Relaxed structures: P6/mmm SrPd5(11-21) on Pnma Mg2SiO4(010)

2 cells of SrPd5(11-21) on 2 of Mg2SiO4(010), with [1-100] along [001]; the film is strained by +1.6% and −1.8% in the plane and +0.4% along its normal. The learned potential PET-MAD placed the film on the substrate, for up to three pairs of terminations. DFT then relaxed up to 6 Å on each side of the interface, with the rest of the substrate held and the rest of the film rigid, and the same atoms of each slab alone.

The interface (56 Mg, 112 O, 60 Pd, 28 Si and 12 Sr atoms), relaxed in r2SCAN+rVV10:
268
Lattice="9.4787 0 0 0 10.1157 0 0 0 48" pbc="T T F"
O 1.062 3.768 6.654
O 5.802 3.768 6.654
Mg 2.086 5.651 6.8
Mg 6.825 5.651 6.8
O 1.823 7.704 6.959
O 6.562 7.704 6.959
O 1.594 0.414 7.761
O 6.334 0.414 7.761
O 3.362 4.26 7.917
O 8.102 4.26 7.917
Si 2.214 9.009 7.915
Si 6.953 9.009 7.915
Mg 2.242 2.263 8.05
Mg 6.981 2.263 8.05
Si 0.249 4.173 7.98
Si 4.988 4.173 7.98
O 3.809 9.069 8.041
O 8.549 9.069 8.041
O 0.855 5.669 8.286
O 5.594 5.669 8.286
Mg 0.11 7.458 8.376
Mg 4.849 7.458 8.376
O 0.948 3.333 9.226
O 5.687 3.333 9.226
Mg 0.117 0.087 9.294
Mg 4.856 0.087 9.294
O 1.416 8.575 9.347
O 6.155 8.575 9.347
Mg 2.311 5 9.574
Mg 7.05 5 9.574
O 3.425 1.701 9.662
O 8.165 1.701 9.662
O 3.618 6.706 9.758
O 8.358 6.706 9.758
O 1.131 0.96 10.947
O 5.87 0.96 10.947
Si 2.749 0.947 10.961
Si 7.488 0.947 10.961
Mg 0.035 2.769 10.997
Mg 4.774 2.769 10.997
O 3.674 4.487 10.999
O 8.414 4.487 10.999
O 1.244 5.959 11.029
Si 4.374 5.991 11.015
O 5.984 5.959 11.029
Si 9.113 5.991 11.015
Mg 2.36 7.91 10.986
Mg 7.1 7.91 10.986
O 3.479 9.595 10.977
O 8.218 9.595 10.977
O 3.432 1.654 12.295
O 8.172 1.654 12.295
O 3.677 6.712 12.295
O 8.416 6.712 12.295
Mg 0 0 12.482
Mg 4.739 0 12.482
Mg 2.37 5.058 12.482
Mg 7.109 5.058 12.482
O 1.063 3.404 12.668
O 5.802 3.404 12.668
O 1.307 8.461 12.668
O 6.046 8.461 12.668
O 1.316 0.549 13.967
O 6.056 0.549 13.967
Mg 2.41 2.262 13.967
Mg 7.15 2.262 13.967
Si 0.347 4.107 13.967
O 3.471 4.131 13.967
Si 5.087 4.107 13.967
O 8.21 4.131 13.967
O 1.053 5.607 13.967
O 5.793 5.607 13.967
Mg 4.699 7.32 13.967
Mg 9.438 7.32 13.967
Si 2.022 9.165 13.967
O 3.638 9.189 13.967
Si 6.762 9.165 13.967
O 8.377 9.189 13.967
O 1.063 3.404 15.265
O 5.802 3.404 15.265
O 1.307 8.461 15.265
O 6.046 8.461 15.265
Mg 0 0 15.452
Mg 4.739 0 15.452
Mg 2.37 5.058 15.452
Mg 7.109 5.058 15.452
O 3.432 1.654 15.639
O 8.172 1.654 15.639
O 3.677 6.712 15.639
O 8.416 6.712 15.639
O 1.101 0.926 16.937
O 5.841 0.926 16.937
Si 2.717 0.951 16.937
Si 7.456 0.951 16.937
Mg 0.041 2.796 16.937
Mg 4.78 2.796 16.937
O 3.686 4.509 16.937
O 8.425 4.509 16.937
O 1.268 5.984 16.937
Si 4.392 6.009 16.937
O 6.008 5.984 16.937
Si 9.132 6.009 16.937
Mg 2.329 7.854 16.937
Mg 7.068 7.854 16.937
O 3.423 9.567 16.937
O 8.162 9.567 16.937
O 3.432 1.654 18.235
O 8.172 1.654 18.235
O 3.677 6.712 18.235
O 8.416 6.712 18.235
Mg 0 0 18.422
Mg 4.739 0 18.422
Mg 2.37 5.058 18.422
Mg 7.109 5.058 18.422
O 1.063 3.404 18.609
O 5.802 3.404 18.609
O 1.307 8.461 18.609
O 6.046 8.461 18.609
O 1.316 0.549 19.908
O 6.056 0.549 19.908
Mg 2.41 2.262 19.908
Mg 7.15 2.262 19.908
Si 0.347 4.107 19.908
O 3.471 4.131 19.908
Si 5.087 4.107 19.908
O 8.21 4.131 19.908
O 1.053 5.607 19.908
O 5.793 5.607 19.908
Mg 4.699 7.32 19.908
Mg 9.438 7.32 19.908
Si 2.022 9.165 19.908
O 3.638 9.189 19.908
Si 6.762 9.165 19.908
O 8.377 9.189 19.908
O 1.063 3.404 21.206
O 5.802 3.404 21.206
O 1.307 8.461 21.206
O 6.046 8.461 21.206
Mg 0 0 21.393
Mg 4.739 0 21.393
Mg 2.37 5.058 21.393
Mg 7.109 5.058 21.393
O 3.432 1.654 21.58
O 8.172 1.654 21.58
O 3.677 6.712 21.58
O 8.416 6.712 21.58
Mg 4.775 2.788 22.845
Si 2.738 0.934 22.88
O 5.862 0.942 22.899
Si 7.476 0.935 22.883
O 1.124 0.952 22.924
Mg 0.025 2.803 22.858
O 3.659 4.501 22.871
O 8.398 4.505 22.874
O 1.249 6 22.907
Si 4.374 5.991 22.875
O 5.989 5.982 22.899
Si 9.114 5.992 22.87
Mg 2.332 7.885 22.897
Mg 7.07 7.888 22.874
O 3.448 9.567 22.889
O 8.201 9.574 22.889
O 3.457 1.665 24.16
O 8.203 1.682 24.159
O 3.674 6.676 24.192
O 8.387 6.686 24.165
Mg 2.338 5.073 24.411
Mg 7.083 5.069 24.399
Mg 4.755 0.021 24.513
Mg 0.046 0.071 24.523
O 0.982 3.504 24.527
O 5.773 3.456 24.493
O 6.072 8.518 24.492
O 1.346 8.536 24.559
Mg 2.261 2.307 25.609
Mg 0.003 7.446 25.624
Mg 7.025 2.242 25.659
Mg 4.865 7.382 25.694
O 3.393 4.036 25.813
Si 4.983 4.055 25.811
O 8.435 9.12 25.819
O 6.199 0.521 25.89
Si 0.305 4.082 25.925
O 8.151 4.08 25.916
O 3.696 9.029 25.887
Si 2.1 9.126 25.935
Si 6.828 9.14 25.859
O 1.523 0.526 26.015
O 5.7 5.538 25.982
O 0.914 5.626 25.96
O 5.729 3.192 26.993
O 6.259 8.123 26.98
O 1.003 3.18 27.052
O 1.469 8.074 27.05
Mg 6.967 4.733 27.471
Mg 1.914 6.178 27.582
Pd 4.445 0.265 28.912
Pd 8.984 0.355 28.892
Pd 4.323 5.372 28.892
Pd 5.163 2.848 29.002
Pd 8.985 5.484 28.998
Sr 1.922 2.486 29.088
Pd 8.237 2.946 29.142
Pd 3.512 7.94 29.074
Pd 0.488 8.03 29.084
Sr 6.73 7.821 29.188
Pd 6.731 0.994 30.199
Pd 1.971 6.025 30.187
Pd 4.35 1.691 31.227
Pd 0.354 4.199 31.23
Pd 3.596 4.206 31.191
Pd 8.398 9.29 31.245
Pd 9.155 1.657 31.294
Pd 4.403 6.727 31.258
Pd 9.123 6.77 31.299
Pd 5.089 9.291 31.298
Sr 6.712 4.175 31.354
Sr 2.02 9.217 31.38
Pd 2.018 2.431 32.446
Pd 6.756 7.493 32.453
Sr 6.757 0.534 33.545
Pd 4.394 3.097 33.529
Pd 0.459 0.565 33.589
Pd 3.585 0.576 33.582
Pd 9.121 3.089 33.562
Sr 2.017 5.563 33.57
Pd 5.186 5.624 33.57
Pd 8.319 5.623 33.575
Pd 4.369 8.134 33.566
Pd 9.132 8.152 33.563
Pd 6.753 3.755 34.7
Pd 2.014 8.813 34.7
Sr 2.014 1.918 35.853
Pd 5.174 1.918 35.853
Pd 8.333 1.918 35.853
Pd 4.384 4.447 35.853
Pd 9.123 4.447 35.853
Pd 0.434 6.976 35.853
Pd 3.594 6.976 35.853
Sr 6.753 6.976 35.853
Pd 4.384 9.505 35.853
Pd 9.123 9.505 35.853
Pd 6.754 0.073 36.986
Pd 2.015 5.131 36.986
Pd 4.374 0.778 38.129
Pd 9.139 0.777 38.128
Sr 6.755 3.309 38.11
Pd 4.399 5.834 38.128
Pd 9.114 5.836 38.129
Sr 2.016 8.367 38.11
Pd 0.44 3.323 38.163
Pd 3.59 3.324 38.164
Pd 5.179 8.381 38.163
Pd 8.33 8.382 38.164
Pd 2.017 1.504 39.339
Pd 6.756 6.562 39.339
Pd 4.394 2.105 40.425
Pd 9.119 2.103 40.427
Pd 5.236 4.628 40.398
Pd 8.277 4.63 40.4
Pd 4.38 7.161 40.427
Pd 9.134 7.162 40.425
Pd 0.496 9.686 40.398
Pd 3.538 9.688 40.4
Sr 2.017 4.731 40.456
Sr 6.756 9.789 40.456
Pd 6.757 2.689 41.349
Pd 2.018 7.747 41.349

The strained slab of P6/mmm SrPd5(11-21) alone (60 Pd and 12 Sr atoms), relaxed in r2SCAN+rVV10:
72
Lattice="9.4787 0 0 0 10.1157 0 0 0 25.6" pbc="T T F"
Pd 9.168 0.35 6.637
Pd 4.359 0.35 6.637
Pd 4.428 5.408 6.637
Pd 9.098 5.408 6.637
Sr 2.024 2.68 6.747
Pd 5.32 2.93 6.712
Pd 8.207 2.929 6.711
Sr 6.763 7.738 6.747
Pd 0.581 7.988 6.712
Pd 3.467 7.987 6.711
Pd 6.764 0.951 7.757
Pd 2.024 6.009 7.757
Pd 4.401 1.69 8.926
Pd 9.125 1.69 8.926
Pd 0.414 4.206 8.887
Pd 3.633 4.207 8.887
Pd 4.386 6.748 8.925
Pd 9.141 6.748 8.926
Pd 5.154 9.264 8.887
Pd 8.372 9.264 8.887
Sr 6.763 4.192 9.002
Sr 2.024 9.249 9.002
Pd 2.024 2.403 10.073
Pd 6.763 7.461 10.072
Sr 6.763 0.531 11.189
Pd 0.44 0.56 11.214
Pd 3.607 0.56 11.215
Pd 4.39 3.09 11.205
Pd 9.135 3.09 11.205
Sr 2.023 5.589 11.189
Pd 5.179 5.617 11.214
Pd 8.346 5.617 11.215
Pd 4.396 8.148 11.205
Pd 9.129 8.148 11.205
Pd 6.762 3.763 12.344
Pd 2.022 8.821 12.344
Sr 2.022 1.926 13.496
Pd 5.182 1.926 13.496
Pd 8.342 1.926 13.496
Pd 4.392 4.455 13.496
Pd 9.132 4.455 13.496
Pd 0.443 6.984 13.496
Pd 3.602 6.984 13.496
Sr 6.762 6.984 13.496
Pd 4.392 9.513 13.496
Pd 9.132 9.513 13.496
Pd 6.763 0.081 14.63
Pd 2.023 5.139 14.63
Pd 4.383 0.786 15.772
Pd 9.147 0.785 15.771
Pd 0.449 3.331 15.807
Pd 3.599 3.332 15.808
Sr 6.764 3.317 15.754
Pd 4.408 5.843 15.771
Pd 9.122 5.844 15.772
Sr 2.025 8.375 15.754
Pd 5.188 8.389 15.807
Pd 8.338 8.39 15.808
Pd 2.025 1.512 16.983
Pd 6.764 6.57 16.983
Pd 5.244 4.636 18.042
Pd 8.286 4.638 18.044
Pd 0.505 9.694 18.042
Pd 3.546 9.696 18.044
Pd 4.403 2.113 18.069
Pd 9.128 2.111 18.07
Sr 2.025 4.739 18.099
Pd 4.388 7.169 18.07
Pd 9.142 7.17 18.069
Sr 6.765 9.797 18.099
Pd 6.765 2.697 18.993
Pd 2.026 7.755 18.993

The interface (56 Mg, 112 O, 60 Pd, 28 Si and 12 Sr atoms), relaxed in r2SCAN+rVV10:
268
Lattice="9.4787 0 0 0 10.1157 0 0 0 48" pbc="T T F"
O 1.062 3.768 6.934
O 5.802 3.768 6.934
Mg 2.086 5.651 7.08
Mg 6.825 5.651 7.08
O 1.823 7.704 7.239
O 6.562 7.704 7.239
O 1.594 0.414 8.04
O 6.334 0.414 8.04
O 3.362 4.26 8.196
O 8.102 4.26 8.196
Si 2.214 9.009 8.195
Si 6.953 9.009 8.195
Mg 2.242 2.263 8.329
Mg 6.981 2.263 8.329
Si 0.249 4.173 8.26
Si 4.988 4.173 8.26
O 3.809 9.069 8.321
O 8.549 9.069 8.321
O 0.855 5.669 8.566
O 5.594 5.669 8.566
Mg 0.11 7.458 8.656
Mg 4.849 7.458 8.656
O 0.948 3.333 9.506
O 5.687 3.333 9.506
Mg 0.117 0.087 9.573
Mg 4.856 0.087 9.573
O 1.416 8.575 9.627
O 6.155 8.575 9.627
O 3.425 1.701 9.942
O 8.165 1.701 9.942
Mg 2.311 5 9.854
Mg 7.05 5 9.854
O 3.618 6.706 10.038
O 8.358 6.706 10.038
Si 2.749 0.947 11.241
Si 7.488 0.947 11.241
O 1.131 0.96 11.226
O 5.87 0.96 11.226
Mg 0.035 2.769 11.277
Mg 4.774 2.769 11.277
O 3.674 4.487 11.278
O 8.414 4.487 11.278
O 1.244 5.959 11.309
Si 4.374 5.991 11.295
O 5.984 5.959 11.309
Si 9.113 5.991 11.295
Mg 2.36 7.91 11.266
Mg 7.1 7.91 11.266
O 3.479 9.595 11.257
O 8.218 9.595 11.257
O 3.432 1.654 12.574
O 8.172 1.654 12.574
O 3.677 6.712 12.574
O 8.416 6.712 12.574
Mg 0 0 12.761
Mg 4.739 0 12.761
Mg 2.37 5.058 12.761
Mg 7.109 5.058 12.761
O 1.063 3.404 12.948
O 5.802 3.404 12.948
O 1.307 8.461 12.948
O 6.046 8.461 12.948
O 1.316 0.549 14.247
O 6.056 0.549 14.247
Mg 2.41 2.262 14.247
Mg 7.15 2.262 14.247
Si 0.347 4.107 14.247
O 3.471 4.131 14.247
Si 5.087 4.107 14.247
O 8.21 4.131 14.247
O 1.053 5.607 14.247
O 5.793 5.607 14.247
Mg 4.699 7.32 14.247
Mg 9.438 7.32 14.247
Si 2.022 9.165 14.247
O 3.638 9.189 14.247
Si 6.762 9.165 14.247
O 8.377 9.189 14.247
O 1.063 3.404 15.545
O 5.802 3.404 15.545
O 1.307 8.461 15.545
O 6.046 8.461 15.545
Mg 0 0 15.732
Mg 4.739 0 15.732
Mg 2.37 5.058 15.732
Mg 7.109 5.058 15.732
O 3.432 1.654 15.919
O 8.172 1.654 15.919
O 3.677 6.712 15.919
O 8.416 6.712 15.919
O 1.101 0.926 17.217
O 5.841 0.926 17.217
Si 2.717 0.951 17.217
Si 7.456 0.951 17.217
Mg 0.041 2.796 17.217
Mg 4.78 2.796 17.217
O 3.686 4.509 17.217
O 8.425 4.509 17.217
O 1.268 5.984 17.217
Si 4.392 6.009 17.217
O 6.008 5.984 17.217
Si 9.132 6.009 17.217
Mg 2.329 7.854 17.217
Mg 7.068 7.854 17.217
O 3.423 9.567 17.217
O 8.162 9.567 17.217
O 3.432 1.654 18.515
O 8.172 1.654 18.515
O 3.677 6.712 18.515
O 8.416 6.712 18.515
Mg 0 0 18.702
Mg 4.739 0 18.702
Mg 2.37 5.058 18.702
Mg 7.109 5.058 18.702
O 1.063 3.404 18.889
O 5.802 3.404 18.889
O 1.307 8.461 18.889
O 6.046 8.461 18.889
O 1.316 0.549 20.187
O 6.056 0.549 20.187
Mg 2.41 2.262 20.187
Mg 7.15 2.262 20.187
Si 0.347 4.107 20.187
O 3.471 4.131 20.187
Si 5.087 4.107 20.187
O 8.21 4.131 20.187
O 1.053 5.607 20.187
O 5.793 5.607 20.187
Mg 4.699 7.32 20.187
Mg 9.438 7.32 20.187
Si 2.022 9.165 20.187
O 3.638 9.189 20.187
Si 6.762 9.165 20.187
O 8.377 9.189 20.187
O 1.063 3.404 21.486
O 5.802 3.404 21.486
O 1.307 8.461 21.486
O 6.046 8.461 21.486
Mg 0 0 21.672
Mg 4.739 0 21.672
Mg 2.37 5.058 21.672
Mg 7.109 5.058 21.672
O 3.432 1.654 21.859
O 8.172 1.654 21.859
O 3.677 6.712 21.859
O 8.416 6.712 21.859
Mg 0.033 2.778 23.122
Mg 4.761 2.781 23.113
Si 4.375 5.996 23.145
Si 9.116 5.998 23.148
O 1.117 0.937 23.184
Si 2.732 0.944 23.175
O 5.857 0.944 23.193
Si 7.472 0.937 23.165
O 3.663 4.502 23.152
O 8.406 4.501 23.153
O 1.25 5.988 23.162
O 5.988 5.998 23.167
Mg 2.324 7.894 23.183
Mg 7.068 7.903 23.189
O 3.452 9.579 23.191
O 8.192 9.575 23.171
O 8.188 1.682 24.445
O 3.664 6.685 24.449
O 3.443 1.693 24.457
O 8.396 6.683 24.451
Mg 2.33 5.071 24.636
Mg 7.07 5.078 24.623
Mg 0.02 0.028 24.811
Mg 4.745 0.049 24.825
O 1.007 3.426 24.791
O 5.741 3.467 24.759
O 1.337 8.495 24.842
O 6.067 8.542 24.842
Mg 7.017 2.273 25.93
Mg 4.823 7.415 25.913
Mg 2.272 2.242 26.023
Mg 0.038 7.408 25.978
Si 0.27 4.1 26.093
Si 5.021 4.083 26.099
O 8.128 4.125 26.144
O 0.997 5.58 26.142
O 8.395 9.078 26.121
O 1.471 0.511 26.204
O 3.406 4.102 26.164
O 5.674 5.599 26.181
Si 2.072 9.119 26.218
O 3.684 9.05 26.198
Si 6.801 9.148 26.241
O 6.185 0.554 26.252
O 5.806 3.283 27.279
O 1.466 8.11 27.347
O 0.931 3.314 27.354
O 6.142 8.195 27.395
Mg 7.015 5.115 27.607
Mg 2.268 4.849 27.66
Pd 4.533 1.757 28.436
Pd 9.306 6.6 28.631
Sr 4.659 8.697 29.291
Pd 7.824 8.697 29.338
Pd 1.431 8.672 29.399
Pd 2.328 0.995 29.597
Pd 6.897 1.023 29.609
Sr 9.41 3.445 29.666
Pd 6.198 3.565 29.685
Pd 3.131 3.492 29.771
Pd 2.146 6.15 29.782
Pd 7.14 6.163 29.878
Pd 4.615 5.461 30.62
Pd 9.344 0.272 30.706
Pd 2.214 9.64 31.827
Pd 6.955 9.64 31.835
Pd 1.477 2.091 31.911
Sr 4.63 2.077 31.923
Pd 7.755 2.08 31.914
Pd 2.237 4.66 31.942
Sr 9.332 7.286 31.91
Pd 6.919 4.617 31.964
Pd 3.139 7.176 31.981
Pd 6.053 7.159 32.02
Pd 9.329 3.94 33.061
Pd 4.583 9.074 33.069
Pd 3.008 0.738 34.202
Pd 6.168 0.738 34.202
Sr 9.328 0.738 34.202
Pd 2.219 3.266 34.202
Pd 6.958 3.266 34.202
Pd 1.429 5.795 34.202
Sr 4.588 5.795 34.202
Pd 7.748 5.795 34.202
Pd 2.219 8.324 34.202
Pd 6.958 8.324 34.202
Pd 4.588 2.575 35.354
Pd 9.328 7.633 35.354
Pd 2.219 1.883 36.507
Pd 6.958 1.883 36.507
Pd 3.008 4.412 36.507
Pd 6.168 4.412 36.507
Sr 9.328 4.412 36.507
Pd 2.219 6.941 36.507
Pd 6.958 6.941 36.507
Pd 1.429 9.47 36.507
Sr 4.588 9.47 36.507
Pd 7.748 9.47 36.507
Pd 9.329 1.196 37.655
Pd 4.589 6.254 37.655
Sr 4.588 2.969 38.676
Sr 9.328 8.027 38.676
Pd 2.237 0.48 38.791
Pd 6.944 0.479 38.791
Pd 1.454 2.991 38.842
Pd 7.725 2.992 38.84
Pd 2.205 5.537 38.791
Pd 6.976 5.538 38.791
Pd 6.193 8.049 38.842
Pd 2.985 8.05 38.84
Pd 9.329 4.814 39.962
Pd 4.589 9.872 39.962
Sr 9.329 1.445 40.991
Pd 3.143 1.758 41.002
Pd 6.039 1.755 41.002
Sr 4.589 6.503 40.991
Pd 1.3 6.813 41.002
Pd 7.882 6.816 41.002
Pd 2.233 4.222 41.096
Pd 6.944 4.223 41.093
Pd 2.205 9.281 41.093
Pd 6.972 9.28 41.096

The strained slab of P6/mmm SrPd5(11-21) alone (60 Pd and 12 Sr atoms), relaxed in r2SCAN+rVV10:
72
Lattice="9.4787 0 0 0 10.1157 0 0 0 25.6" pbc="T T F"
Pd 4.551 1.557 6.565
Pd 9.29 6.613 6.564
Pd 2.211 0.921 7.548
Pd 6.891 0.921 7.548
Sr 9.29 3.581 7.524
Pd 2.151 5.979 7.548
Pd 6.95 5.979 7.548
Sr 4.551 8.64 7.524
Pd 3.049 3.438 7.61
Pd 6.052 3.438 7.611
Pd 1.312 8.495 7.611
Pd 7.789 8.496 7.61
Pd 9.29 0.321 8.631
Pd 4.551 5.379 8.63
Pd 1.389 2.154 9.783
Pd 7.713 2.154 9.783
Pd 2.194 4.663 9.84
Pd 6.906 4.663 9.84
Pd 2.974 7.212 9.783
Pd 6.127 7.212 9.783
Pd 2.167 9.721 9.84
Pd 6.934 9.721 9.839
Sr 4.551 2.119 9.865
Sr 9.29 7.176 9.865
Pd 9.289 3.95 10.989
Pd 4.55 9.008 10.99
Pd 2.97 0.739 12.109
Pd 6.13 0.739 12.109
Sr 9.289 0.739 12.109
Pd 2.18 3.268 12.109
Pd 6.92 3.268 12.109
Pd 1.39 5.797 12.109
Sr 4.55 5.797 12.109
Pd 7.709 5.797 12.109
Pd 2.18 8.326 12.109
Pd 6.92 8.326 12.109
Pd 4.55 2.576 13.262
Pd 9.289 7.634 13.262
Pd 2.18 1.885 14.415
Pd 6.92 1.885 14.415
Pd 2.97 4.413 14.415
Pd 6.13 4.413 14.415
Sr 9.289 4.413 14.415
Pd 2.18 6.942 14.415
Pd 6.92 6.942 14.415
Pd 1.39 9.471 14.415
Sr 4.55 9.471 14.415
Pd 7.709 9.471 14.415
Pd 9.29 1.198 15.563
Pd 4.551 6.256 15.563
Sr 4.55 2.97 16.584
Sr 9.289 8.028 16.584
Pd 2.198 0.482 16.698
Pd 6.906 0.481 16.699
Pd 1.415 2.992 16.749
Pd 7.686 2.994 16.748
Pd 2.166 5.538 16.699
Pd 6.938 5.54 16.698
Pd 2.947 8.052 16.748
Pd 6.155 8.05 16.749
Pd 9.29 4.815 17.869
Pd 4.551 9.873 17.869
Sr 9.29 1.446 18.899
Pd 3.104 1.76 18.91
Pd 6.001 1.757 18.91
Sr 4.551 6.504 18.899
Pd 1.262 6.814 18.91
Pd 7.843 6.818 18.91
Pd 2.194 4.223 19.003
Pd 6.906 4.224 19.001
Pd 2.167 9.282 19.001
Pd 6.934 9.281 19.003
